Relaxed structures from a DFT study of these cases:
- a Ga vacancy with added H near the interface of amorphous Al2O3 on amorphous InGa3Zn2O8
- a Ga vacancy near the interface of amorphous Al2O3 on amorphous InGa3Zn2O8

They can include metastable forms and reference structures, such as a clean host or a free molecule. Learned potentials proposed many of the starting structures, and made any amorphous part.

A periodic cell (Al52Ga29In10O158Zn20, charge +1), relaxed in r2SCAN:
269
Lattice="11 0 0 0 11 0 0 0 25.3497" pbc="T T T"
Ga 8.376 3.884 0.226
O 7.869 9.37 0.24
O 0.297 9.894 0.272
In 2.523 3.89 0.433
Zn 7.577 0.342 0.713
Zn 3.616 0.665 0.689
O 5.605 7.169 0.734
Ga 9.595 9.077 0.928
Ga 5.541 5.216 1.005
Ga 3.42 7.322 1.053
O 5.785 3.196 1.227
O 8.937 5.445 1.17
O 3.679 5.452 1.19
In 10.974 6.166 1.248
O 1.505 7.711 1.22
O 9.002 2.803 1.607
O 3.007 2.285 1.688
Zn 10.951 2.867 1.693
O 3.315 10.077 1.732
O 0.378 0.979 1.752
Zn 1.456 9.706 1.893
O 8.998 10.543 2.127
O 6.286 0.367 2.179
O 9.865 7.774 2.329
O 0.783 4.469 2.36
Ga 6.032 2.102 2.648
Zn 8.302 6.381 2.791
O 3.919 7.795 2.841
O 5.981 5.502 2.854
Ga 10.301 0.368 3.144
O 7.25 7.976 3.114
Zn 8.723 3.638 3.284
Ga 5.615 7.279 3.394
In 7.294 10.001 3.44
Ga 2.828 2.015 3.47
Ga 3.853 9.843 3.467
O 0.39 9.816 3.59
O 4.649 2.536 3.916
O 0.974 6.714 3.931
Ga 10.721 8.061 3.949
O 7.275 2.456 3.969
Zn 4.766 4.564 3.974
O 2.867 0.339 4.123
Ga 1.285 4.813 4.121
O 9.998 1.843 4.255
O 8.729 5.206 4.319
Zn 2.79 7.159 4.449
O 5.436 9.771 4.389
O 1.768 2.962 4.591
O 3.131 5.227 4.814
O 8.64 10.676 4.914
O 3.003 8.941 5.114
Zn 1.609 10.35 5.125
Ga 8.292 1.506 5.223
O 5.193 7.243 5.245
Ga 5.468 2.43 5.634
O 9.99 7.962 5.603
O 5.894 4.253 5.7
Zn 10.77 2.823 5.807
O 0.519 4.669 5.871
Ga 4.722 8.915 6.014
O 6.662 1.16 6.207
In 7.83 4.922 6.223
O 8.799 2.839 6.5
Zn 4.78 5.871 6.458
In 2.413 3.872 6.65
Zn 10.707 6.305 6.562
In 9.07 9.521 6.642
O 0.482 10.312 6.625
O 4.03 2.47 6.814
O 7.015 9.106 7.103
O 4.586 10.446 7.071
O 1.337 7.086 7.315
O 0.949 2.359 7.387
O 9.15 5.768 7.51
Ga 6.375 10.802 7.553
O 6.266 6.022 7.723
Ga 0.827 8.762 7.667
Zn 1.555 0.512 7.763
O 3.667 5.141 7.868
O 4.246 8.029 7.967
O 8.642 0.134 8.076
In 8.014 2.189 8.442
O 10.11 8.852 8.438
Ga 4.432 1.915 8.524
Zn 2.776 6.786 8.653
O 6.119 1.229 8.782
In 6.295 7.878 8.77
O 2.007 9.584 8.769
Ga 3.886 9.792 8.761
O 3.164 0.717 8.966
O 7.147 3.994 9.026
Ga 5.449 4.761 8.956
Ga 0.312 2.638 9.153
Zn 8.885 5.042 9.275
O 9.603 3.138 9.516
O 0.172 0.782 9.619
O 5.622 9.783 9.584
O 4.478 3.304 9.742
O 1.55 3.869 9.658
Ga 9.536 10.837 9.74
Ga 9.671 7.851 9.912
O 7.88 7.469 10.032
O 5.322 6.25 10.229
O 10.155 6.157 10.358
O 1.988 7.017 10.444
Zn 1.795 10.927 10.362
O 8.217 0.919 10.577
Zn 6.303 0.285 10.68
Ga 2.947 3.249 10.785
O 9.957 9.439 10.973
In 0.929 5.343 11.207
O 3.041 9.748 11.237
O 2.276 1.645 11.43
O 5.854 5.939 11.462
In 9.066 2.528 11.677
Zn 7.942 6.411 11.683
Ga 2.429 8.136 11.843
O 5.185 1.152 12.027
O 10.957 3.426 11.983
O 2.881 4.572 11.993
O 8.322 4.601 12.09
Zn 3.574 0.207 12.429
Ga 0.99 1.609 12.796
Ga 10.03 9.103 12.816
O 10.193 1.072 12.939
Zn 4.389 5.36 12.851
O 3.656 7.343 12.938
O 8.536 7.886 12.925
O 0.749 8.299 13.008
Ga 5.924 2.231 13.291
O 0.444 5.654 13.303
O 1.886 0.076 13.444
O 7.78 2.324 13.412
O 5.88 4.076 13.529
Al 0.006 4.028 13.689
Al 7.823 4.165 13.742
O 6.72 10.227 13.755
O 1.211 2.83 14.118
Ga 7.27 8.562 14.073
Al 0.685 7.042 14.301
O 9.745 9.949 14.456
O 9.504 3.917 14.596
Ga 9.581 0.871 14.709
O 7.579 5.685 14.703
Al 3.776 7.533 14.697
O 5.82 7.642 14.943
O 5.485 1.559 15.017
O 4.237 5.758 14.979
O 3.369 9.318 15.036
Al 2.014 10.509 15.074
Al 6.48 0.081 15.242
O 2.125 6.821 15.234
O 10.332 7.296 15.425
Al 5.927 5.749 15.474
O 3.209 3.462 15.639
Al 2.643 5.15 15.811
Al 8.743 6.516 15.798
O 8.105 0.477 15.874
Al 1.572 2.563 15.859
O 8.158 8.299 15.897
O 2.363 0.953 16.018
O 10.595 1.856 16.013
Al 10.03 9.006 16.004
O 0.742 9.693 16.033
Al 4.75 2.808 16.122
O 0.83 4.3 16.172
Al 9.914 3.572 16.4
O 5.896 4.158 16.403
O 5.779 9.916 16.379
Al 4.121 9.479 16.63
Al 6.42 8.214 16.723
O 9.056 5.179 16.925
O 8.175 2.889 17
O 6.81 6.403 17.076
O 4.315 7.789 17.062
Al 7.381 4.421 17.347
Al 8.085 1.237 17.49
O 4.45 1.979 17.63
O 2.742 5.405 17.572
Al 1.284 9.667 17.744
O 3.022 10.238 17.664
O 1.661 2.533 17.818
Al 2.825 1.073 17.901
O 10.243 9.11 18.022
Al 3.05 7.056 18.111
O 10.399 3.473 18.24
Al 1.292 4.379 18.156
O 1.538 7.997 18.196
O 6.648 0.62 18.307
O 6.928 8.575 18.391
O 9.459 0.804 18.508
Al 0.037 1.811 18.529
O 0.984 0.19 18.601
O 0.228 5.757 18.571
Al 9.572 5.061 18.933
Al 7.353 6.868 18.879
Al 10.876 7.455 18.892
O 9.105 6.9 19.024
O 7.588 4.84 19.059
Al 5.266 1.598 19.184
Al 6.498 10.096 19.348
Al 9.56 10.229 19.335
O 3.543 0.975 19.651
O 4.877 9.376 19.722
O 3.582 6.855 19.768
O 1.97 4.272 19.994
O 6.076 2.959 20.112
O 6.079 6.497 20.071
O 8.059 10.017 20.225
O 0.566 1.886 20.264
Al 1.081 0.146 20.48
Al 6.252 4.748 20.508
O 5.856 0.507 20.613
O 0.293 7.519 20.633
O 2.244 9.764 20.599
O 9.854 4.737 20.668
Al 3.03 5.503 20.737
Al 5.002 7.839 20.672
Al 3.912 10.533 20.677
O 10.548 10.281 20.768
Al 1.41 3.068 21.189
O 4.457 4.64 21.369
Al 6.664 1.876 21.472
Al 0.126 5.829 21.515
Al 1.848 8.178 21.532
O 6.349 8.56 21.698
O 1.887 6.274 21.852
O 3.691 8.183 21.925
Al 7.713 9.576 21.914
O 8.346 2.359 21.978
O 7.276 4.902 22.03
Al 8.958 4.223 22.143
O 2.774 2.467 22.228
O 1.111 0.379 22.283
O 0.521 4.012 22.368
O 4.031 10.956 22.486
Al 10.73 10.168 22.603
Al 4.212 3.423 22.651
O 9.2 9.058 22.736
O 5.712 2.495 22.838
O 9.882 6.061 22.757
O 7.209 0.092 22.875
Al 2.58 0.844 23.04
O 0.917 8.807 23.038
O 5.091 6.391 23.449
Al 8.533 1.356 23.462
Al 6.67 5.761 23.468
Al 4.293 7.913 23.53
Al 5.479 10.813 23.546
Al 9.33 7.476 23.566
O 10.04 0.481 23.878
O 9.34 3.796 23.936
Al 0.111 3.977 24.054
O 7.664 7.107 24.07
O 5.462 9.149 24.177
O 4.101 3.506 24.418
O 2.178 0.57 24.701
O 2.962 7.999 24.675
Al 5.764 2.626 24.77
O 6.693 4.568 24.839
Al 1.138 8.376 24.794
O 5.187 0.889 24.908
O 7.598 1.937 24.866
O 0.983 5.172 25
O 10.349 7.697 25.003
O 0.574 2.606 25.078
Al 6.659 8.193 25.096
Al 0.463 0.756 25.227

A periodic cell (Al52Ga29In10O158Zn20, net moment 1 μB), relaxed in r2SCAN:
269
Lattice="11 0 0 0 11 0 0 0 25.3497" pbc="T T T"
Ga 8.363 3.877 0.224
O 7.859 9.352 0.237
O 0.276 9.882 0.288
In 2.492 3.874 0.466
Zn 7.569 0.32 0.749
Zn 3.59 0.642 0.708
O 5.589 7.154 0.755
Ga 5.521 5.203 1.001
Ga 3.413 7.309 1.049
Ga 9.574 9.063 0.951
O 5.751 3.167 1.225
O 3.662 5.437 1.188
O 8.937 5.434 1.159
O 1.493 7.702 1.224
In 10.969 6.157 1.274
O 8.967 2.791 1.603
O 2.97 2.253 1.697
Zn 10.911 2.837 1.709
O 3.287 10.052 1.737
O 0.336 0.957 1.767
Zn 1.428 9.691 1.92
O 8.965 10.527 2.142
O 6.254 0.325 2.193
O 0.785 4.428 2.331
O 9.842 7.76 2.34
Ga 6.007 2.068 2.64
O 5.982 5.482 2.839
Zn 8.275 6.364 2.784
O 3.902 7.777 2.828
O 7.231 7.963 3.118
Ga 10.266 0.341 3.177
Zn 8.686 3.628 3.287
Ga 5.596 7.258 3.395
Ga 2.806 1.976 3.482
Ga 3.825 9.804 3.475
In 7.261 9.981 3.49
O 0.356 9.793 3.604
O 7.266 2.42 3.941
O 4.628 2.504 3.897
O 0.936 6.681 3.885
Zn 4.758 4.543 3.953
Ga 10.691 8.03 3.973
O 2.834 0.296 4.128
Ga 1.262 4.772 4.097
O 9.982 1.843 4.26
O 8.707 5.198 4.311
Zn 2.771 7.102 4.411
O 5.398 9.714 4.412
O 1.731 2.91 4.593
O 3.088 5.174 4.706
O 8.661 10.655 4.915
O 2.939 8.889 5.088
Zn 1.575 10.317 5.147
Ga 8.287 1.491 5.218
O 5.127 7.186 5.22
Ga 5.465 2.411 5.604
O 9.976 7.936 5.63
O 5.904 4.221 5.651
Zn 10.721 2.837 5.843
O 0.503 4.656 5.84
Ga 4.616 8.832 6.032
O 6.635 1.096 6.117
In 7.822 4.948 6.234
O 8.753 2.826 6.5
Zn 4.808 5.805 6.469
In 2.406 3.842 6.598
Zn 10.744 6.295 6.601
In 9.113 9.529 6.689
O 0.47 10.257 6.66
O 4.033 2.431 6.777
O 4.545 10.428 7.033
O 7.073 9.112 7.198
O 0.939 2.357 7.401
O 1.356 7.052 7.399
Ga 6.329 10.775 7.445
O 9.208 5.68 7.515
O 6.328 5.97 7.686
Zn 1.524 0.5 7.78
O 3.603 5.095 7.78
Ga 0.847 8.721 7.753
O 4.222 8.042 7.87
O 8.796 0.196 8.071
Ga 4.458 1.933 8.495
In 8.043 2.189 8.479
O 10.121 8.827 8.495
O 6.142 1.177 8.711
Zn 2.88 6.716 8.716
Ga 3.874 9.802 8.741
In 6.205 7.792 8.83
O 2.01 9.64 8.785
O 3.184 0.751 8.954
Ga 5.513 4.806 9.03
O 7.174 3.97 9.146
Ga 0.35 2.681 9.169
Zn 8.844 5.086 9.302
O 9.638 3.152 9.537
O 5.556 9.717 9.619
O 0.224 0.828 9.691
O 4.527 3.3 9.713
O 1.587 3.901 9.698
Ga 9.594 10.843 9.748
O 4.95 6.268 10.021
O 7.857 7.288 9.978
Ga 9.606 7.835 9.956
Zn 1.893 0.089 10.389
O 10.133 6.154 10.43
O 1.957 7.148 10.463
Zn 6.33 0.233 10.591
O 8.235 0.924 10.573
Ga 3.04 3.368 10.801
O 9.849 9.434 10.996
In 0.955 5.421 11.179
O 3.043 9.845 11.252
O 2.415 1.772 11.515
In 9.186 2.484 11.658
Zn 7.851 6.375 11.753
O 3.073 4.842 11.856
Zn 4.433 6.213 11.896
Ga 2.259 8.322 11.87
O 5.329 1.104 12.005
O 10.953 3.556 11.984
O 8.19 4.473 12.129
O 6.109 6.967 12.404
Zn 3.706 0.214 12.48
O 10.337 1.058 12.853
Ga 1.113 1.58 12.851
Ga 9.908 9.121 12.852
O 3.488 7.532 13.001
O 8.518 7.872 12.981
O 0.685 8.383 13.021
Ga 6.169 2.031 13.308
O 0.58 5.696 13.289
O 6.177 3.887 13.382
O 2.02 0.082 13.491
Ga 6.753 8.327 13.524
O 8.055 2.151 13.599
Al 0.099 4.087 13.681
O 6.566 10.115 13.719
Al 7.95 4.11 13.876
O 1.273 2.869 14.111
Al 0.743 7.09 14.285
O 9.719 10.039 14.442
Ga 9.478 0.963 14.611
O 9.605 4.037 14.607
O 7.584 5.643 14.773
Al 3.752 7.503 14.792
O 5.527 1.492 15.002
O 4.242 5.763 15.047
O 5.83 7.661 15.06
O 3.383 9.315 15.102
Al 2.03 10.489 15.125
Al 6.474 10.944 15.244
O 2.11 6.815 15.303
O 10.371 7.318 15.35
Al 5.911 5.801 15.517
O 3.213 3.436 15.68
Al 2.708 5.145 15.829
Al 8.81 6.538 15.755
O 8.064 0.424 15.886
O 10.557 1.889 15.935
Al 1.559 2.564 15.871
Al 9.98 9.023 15.937
O 2.329 0.954 16.047
Al 4.765 2.765 16.101
O 8.303 8.253 16.11
O 0.709 9.685 16.051
O 0.816 4.282 16.213
O 5.918 4.119 16.336
Al 9.949 3.598 16.412
O 5.783 9.887 16.465
Al 6.597 8.249 16.7
Al 4.123 9.423 16.71
O 9.083 5.217 16.948
O 8.191 2.906 16.956
O 6.757 6.375 17.138
O 4.197 7.734 17.063
Al 7.389 4.452 17.309
Al 8.075 1.242 17.462
O 4.449 1.941 17.611
O 2.708 5.367 17.61
O 2.978 10.22 17.679
O 1.631 2.512 17.844
Al 1.227 9.646 17.77
Al 2.803 1.054 17.901
Al 2.991 7.029 18.12
O 10.264 9.105 18.117
Al 1.262 4.36 18.164
O 1.491 7.974 18.248
O 6.66 0.636 18.348
O 10.384 3.465 18.267
O 6.927 8.56 18.434
O 9.447 0.811 18.506
O 0.962 0.181 18.639
Al 0.023 1.803 18.565
O 0.211 5.735 18.686
Al 7.327 6.849 18.892
Al 10.825 7.445 18.878
Al 9.538 5.029 18.979
O 7.583 4.793 19.058
O 9.084 6.872 19.131
Al 5.252 1.588 19.171
Al 6.487 10.08 19.355
Al 9.543 10.242 19.356
O 3.52 0.986 19.65
O 4.852 9.372 19.711
O 3.573 6.849 19.764
O 1.962 4.229 20.002
O 6.041 2.938 20.131
O 6.056 6.46 20.08
O 0.529 1.873 20.307
O 8.044 10.051 20.253
Al 1.066 0.135 20.503
Al 6.223 4.724 20.503
O 5.793 0.486 20.627
O 2.252 9.778 20.631
O 9.803 4.642 20.726
Al 3.02 5.479 20.678
O 0.267 7.518 20.69
Al 5.001 7.838 20.668
Al 3.935 10.558 20.676
O 10.546 10.235 20.791
Al 1.424 3.038 21.205
O 4.407 4.62 21.374
Al 6.604 1.84 21.487
Al 0.059 5.712 21.565
Al 1.888 8.252 21.59
O 1.794 6.326 21.717
O 6.33 8.524 21.702
O 3.682 8.143 21.946
Al 7.679 9.534 21.917
O 8.293 2.298 21.991
O 7.225 4.863 22.041
Al 8.852 4.111 22.149
O 2.77 2.428 22.242
O 1.083 0.37 22.308
O 0.597 4.044 22.394
O 4.01 10.926 22.505
Al 10.701 10.16 22.629
Al 4.185 3.416 22.672
O 9.179 9.036 22.742
O 9.874 6.066 22.791
O 7.165 0.05 22.889
O 5.682 2.484 22.855
Al 2.564 0.815 23.062
O 0.91 8.811 23.059
Al 8.478 1.288 23.479
Al 6.634 5.744 23.479
O 5.048 6.324 23.481
Al 4.296 7.863 23.544
Al 9.3 7.465 23.595
Al 5.447 10.766 23.574
O 10.003 0.45 23.888
O 9.323 3.766 23.914
Al 0.091 3.967 24.064
O 7.635 7.085 24.085
O 5.432 9.114 24.211
O 4.066 3.482 24.436
O 2.15 0.547 24.719
O 2.939 7.965 24.666
Al 5.731 2.596 24.784
O 6.685 4.543 24.847
Al 1.12 8.366 24.819
O 5.152 0.862 24.916
O 7.567 1.901 24.875
O 0.962 5.162 25.007
O 10.332 7.691 25.019
O 0.538 2.586 25.079
Al 6.641 8.172 25.123
Al 0.438 0.739 25.249

A periodic cell (Al52Ga29In10O158Zn20, net moment 1 μB), relaxed in r2SCAN:
269
Lattice="11 0 0 0 11 0 0 0 25.3497" pbc="T T T"
Ga 8.404 3.859 0.189
O 7.896 9.35 0.254
O 0.329 9.898 0.296
In 2.54 3.891 0.434
Zn 7.606 0.323 0.714
Zn 3.627 0.654 0.706
O 5.649 7.169 0.799
Ga 9.625 9.071 0.939
Ga 5.569 5.21 0.981
O 8.983 5.421 1.119
Ga 3.463 7.322 1.059
O 5.795 3.168 1.222
O 3.709 5.446 1.197
In 0.003 6.167 1.231
O 1.54 7.708 1.226
O 9.026 2.768 1.563
O 3.015 2.283 1.691
Zn 10.972 2.881 1.672
O 0.402 0.996 1.753
O 3.349 10.073 1.765
Zn 1.495 9.684 1.914
O 9.031 10.532 2.14
O 6.308 0.329 2.164
O 0.815 4.477 2.341
O 9.894 7.756 2.329
Ga 6.042 2.061 2.633
Zn 8.328 6.353 2.736
O 6.025 5.471 2.834
O 3.954 7.789 2.853
Ga 10.345 0.359 3.141
O 7.296 7.948 3.138
Zn 8.739 3.563 3.254
Ga 5.652 7.249 3.374
In 7.326 9.977 3.439
Ga 2.831 1.997 3.471
Ga 3.889 9.839 3.507
O 0.417 9.806 3.598
O 4.665 2.499 3.905
Zn 4.776 4.52 3.901
O 1.023 6.734 3.933
O 7.294 2.392 3.954
Ga 10.737 8.05 3.956
O 2.867 0.329 4.137
Ga 1.315 4.834 4.099
O 8.787 5.159 4.235
O 10.004 1.82 4.252
O 5.484 9.796 4.412
Zn 2.837 7.174 4.472
O 1.774 2.969 4.574
O 3.173 5.224 4.766
O 8.638 10.64 4.948
O 3.075 8.947 5.141
Ga 8.306 1.467 5.239
O 5.26 7.241 5.242
Zn 1.641 10.312 5.159
Ga 5.498 2.417 5.621
O 5.941 4.241 5.624
O 9.985 7.936 5.594
Zn 10.783 2.848 5.77
O 0.542 4.692 5.84
In 7.885 4.914 6.118
Ga 4.83 8.93 6.063
O 6.701 1.192 6.272
Zn 4.803 5.807 6.354
O 8.823 2.843 6.471
In 2.405 3.876 6.628
Zn 10.763 6.325 6.6
O 0.475 10.297 6.626
In 9.015 9.448 6.663
O 4.05 2.51 6.783
O 6.959 9.068 7.149
O 4.634 10.527 7.071
O 0.928 2.397 7.376
O 9.169 5.735 7.439
O 1.379 7.101 7.374
O 6.312 5.992 7.657
Ga 0.834 8.769 7.714
Ga 6.421 10.803 7.659
Zn 1.485 0.54 7.764
O 3.656 5.174 7.769
O 4.266 8.113 7.898
O 8.574 0.132 8.093
In 7.99 2.269 8.397
O 10.094 8.831 8.42
Ga 4.432 1.966 8.495
Zn 2.876 6.845 8.729
Ga 3.876 9.885 8.719
O 6.127 1.322 8.814
O 2.004 9.666 8.767
O 3.149 0.79 8.932
O 7.038 4.179 8.876
In 6.173 7.835 8.917
Ga 5.255 4.872 8.979
Ga 0.279 2.749 9.132
Zn 8.819 5.216 9.256
O 9.546 3.248 9.456
O 0.148 0.876 9.61
O 1.556 3.942 9.621
O 5.635 9.868 9.574
O 4.45 3.336 9.725
Ga 9.504 10.927 9.756
O 7.876 7.256 9.926
Ga 9.612 7.889 9.924
O 4.885 6.355 10.001
O 10.187 6.218 10.324
Zn 1.835 0.11 10.358
O 1.948 7.212 10.466
O 8.208 1.043 10.56
Zn 6.295 0.397 10.708
Ga 2.945 3.374 10.801
O 9.825 9.492 10.941
In 0.948 5.474 11.175
O 3.031 9.898 11.234
O 2.346 1.766 11.476
In 9.156 2.609 11.644
O 3.014 4.862 11.825
Zn 7.886 6.381 11.767
O 0.03 3.548 11.923
Zn 4.378 6.236 11.884
Ga 2.236 8.38 11.884
O 5.249 1.266 12.081
O 8.286 4.537 12.062
O 6.096 6.945 12.368
Zn 3.655 0.275 12.495
O 10.263 1.137 12.824
Ga 1.05 1.612 12.831
Ga 9.874 9.151 12.806
O 8.463 7.936 12.889
O 3.487 7.581 12.977
O 0.639 8.394 13.01
O 0.524 5.723 13.276
Ga 6.054 2.209 13.425
O 1.944 0.093 13.467
O 7.95 2.227 13.518
Ga 6.708 8.324 13.536
Al 0.087 4.094 13.641
O 6.089 4.032 13.705
O 6.495 10.118 13.673
Al 7.965 4.163 13.777
O 1.265 2.884 14.096
Al 0.659 7.101 14.312
O 9.682 10.095 14.362
Ga 9.422 1.027 14.578
O 9.599 3.975 14.554
O 7.622 5.673 14.731
Al 3.74 7.486 14.783
O 4.114 5.713 14.898
Al 5.818 5.391 14.958
O 5.755 7.569 14.985
O 5.481 1.492 15.059
O 3.307 9.307 15.084
Al 1.957 10.486 15.106
Al 6.44 10.939 15.214
O 2.058 6.84 15.298
O 10.26 7.338 15.348
O 3.186 3.418 15.69
O 8.032 0.463 15.84
Al 2.638 5.131 15.795
Al 9.888 9.057 15.835
O 10.53 1.893 15.917
Al 1.535 2.555 15.861
Al 8.651 6.598 15.888
O 2.287 0.935 16.039
O 8.202 8.375 16.035
O 0.622 9.698 16.036
Al 4.734 2.778 16.154
O 0.813 4.288 16.198
Al 9.919 3.608 16.383
O 5.836 4.183 16.385
O 5.735 9.864 16.408
Al 6.471 8.166 16.661
Al 4.076 9.438 16.672
O 8.143 2.942 16.924
O 9.126 5.206 16.941
O 4.234 7.74 17.03
O 6.998 6.428 17.149
Al 7.356 4.531 17.277
Al 8.052 1.275 17.432
O 4.401 1.937 17.641
O 2.702 5.373 17.578
O 2.939 10.202 17.675
O 1.61 2.506 17.833
Al 1.167 9.632 17.758
Al 2.762 1.034 17.904
Al 1.267 4.357 18.15
Al 3.011 7.027 18.085
O 1.502 7.96 18.215
O 10.286 9.104 18.191
O 6.639 0.652 18.324
O 10.371 3.458 18.253
O 6.896 8.587 18.396
O 9.422 0.817 18.489
O 0.951 0.185 18.635
Al 0.005 1.808 18.562
O 0.227 5.718 18.722
Al 7.375 6.916 18.884
Al 10.848 7.438 18.882
Al 9.534 5.014 18.959
O 7.6 4.766 19.056
Al 5.229 1.591 19.176
O 9.115 6.874 19.151
Al 6.485 10.093 19.313
Al 9.54 10.258 19.365
O 3.491 0.973 19.669
O 3.605 6.85 19.729
O 4.864 9.378 19.723
O 2.015 4.213 19.976
O 6.025 2.948 20.127
O 6.097 6.479 20.058
O 8.03 10.038 20.242
O 0.539 1.882 20.303
Al 1.079 0.144 20.497
Al 6.274 4.738 20.458
O 5.793 0.497 20.621
Al 3.049 5.483 20.647
O 2.252 9.771 20.638
O 9.809 4.638 20.724
O 0.291 7.526 20.692
Al 5.023 7.835 20.651
Al 3.934 10.549 20.68
O 10.538 10.283 20.808
Al 1.469 3.035 21.181
O 4.435 4.655 21.381
Al 6.606 1.852 21.462
Al 0.079 5.708 21.535
Al 1.903 8.243 21.582
O 1.816 6.324 21.684
O 6.336 8.497 21.736
O 3.701 8.122 21.938
Al 7.687 9.518 21.907
O 8.303 2.278 21.966
O 7.25 4.862 22.028
Al 8.859 4.072 22.118
O 2.811 2.433 22.236
O 1.112 0.38 22.311
O 0.645 4.048 22.365
O 4.032 10.912 22.511
Al 10.724 10.169 22.624
Al 4.219 3.433 22.656
O 9.199 9.038 22.736
O 9.955 6.076 22.81
O 7.189 0.031 22.894
O 5.71 2.488 22.85
Al 2.596 0.823 23.054
O 0.939 8.819 23.061
Al 8.497 1.271 23.455
Al 6.674 5.75 23.464
O 5.09 6.337 23.544
Al 4.336 7.876 23.532
Al 9.346 7.471 23.585
Al 5.473 10.764 23.571
O 10.028 0.451 23.894
O 9.357 3.757 23.878
Al 0.124 3.991 24.025
O 7.681 7.084 24.086
O 5.463 9.12 24.229
O 4.109 3.499 24.426
O 2.192 0.567 24.718
O 2.987 7.984 24.674
Al 5.765 2.601 24.769
O 6.724 4.542 24.837
Al 1.169 8.383 24.812
O 5.186 0.87 24.912
O 7.601 1.908 24.853
O 1.008 5.17 24.986
O 10.374 7.711 25.017
O 0.574 2.61 25.055
Al 6.68 8.17 25.117
Al 0.477 0.758 25.233
